Relaxed surfaces of Bi2O2Te (I4/mmm)

Miller indices refer to the conventional cell with roughly a = 4.0 Å, c = 12.7 Å. A slab's termination, or an adsorbate's site, needn't be the most stable one. Unless it was free, the lattice is the bulk crystal's, which may come from another functional.

A (001) slab (8 Bi, 8 O and 4 Te atoms), relaxed in r2SCAN+rVV10:
20
Lattice="3.9745 0 0 0 7.949 0 0 0 27.1397" pbc="T T F"
Te 0 0 7.401
Bi 1.987 1.783 9.144
Bi 1.987 6.166 9.144
O 1.987 3.974 10.302
O 0 1.931 10.408
O 0 6.018 10.408
O 1.987 0 10.458
Bi 0 3.974 11.49
Bi 0 0 11.759
Te 1.987 1.987 13.57
Te 1.987 5.962 13.57
Bi 0 3.974 15.381
Bi 0 0 15.65
O 0 2.044 16.731
O 1.987 3.974 16.682
O 0 5.905 16.731
O 1.987 0 16.838
Bi 1.987 2.191 17.995
Bi 1.987 5.758 17.995
Te 0 3.974 19.739

A (001) slab with Te2 beyond the crystal's formula (8 Bi, 8 O and 6 Te atoms), relaxed in r2SCAN+rVV10:
22
Lattice="3.9745 0 0 0 7.949 0 0 0 27.1397" pbc="T T F"
Te 0 0.059 7.192
Te 0 3.909 7.193
Bi 1.987 1.992 8.803
Bi 1.987 5.963 8.961
O 0 1.986 10.34
O 1.987 4.032 10.321
O 0 5.96 10.292
O 1.987 7.885 10.323
Bi 0 0.023 11.383
Bi 0 3.949 11.383
Te 1.987 1.987 13.704
Te 1.987 5.961 13.76
Bi 0 3.998 15.467
Bi 0 7.931 15.467
O 1.987 0.084 16.822
O 1.987 3.891 16.823
O 0 5.962 16.778
O 0 1.987 16.912
Bi 1.987 1.987 17.917
Bi 1.987 5.962 17.979
Te 0 4.614 20.36
Te 0 7.318 20.359

A (001) slab with Te2 beyond the crystal's formula (8 Bi, 8 O and 6 Te atoms), relaxed in r2SCAN+rVV10:
22
Lattice="3.9745 0 0 0 7.949 0 0 0 27.1397" pbc="T T F"
Te 0 0.165 7.128
Te 0 3.808 7.128
Bi 1.987 1.989 8.849
Bi 1.987 5.962 9.063
O 0 5.96 10.296
O 0 1.987 10.385
O 1.987 4.052 10.352
O 1.987 7.869 10.352
Bi 0 0.041 11.438
Bi 0 3.934 11.439
Te 1.987 1.986 13.664
Te 1.987 5.96 13.749
Bi 0 4.001 15.458
Bi 0 7.924 15.457
O 1.987 0.086 16.799
O 1.987 3.887 16.801
O 0 5.96 16.758
O 0 1.986 16.894
Bi 1.987 1.986 17.9
Bi 1.987 5.961 17.973
Te 0 4.613 20.327
Te 0 7.323 20.327
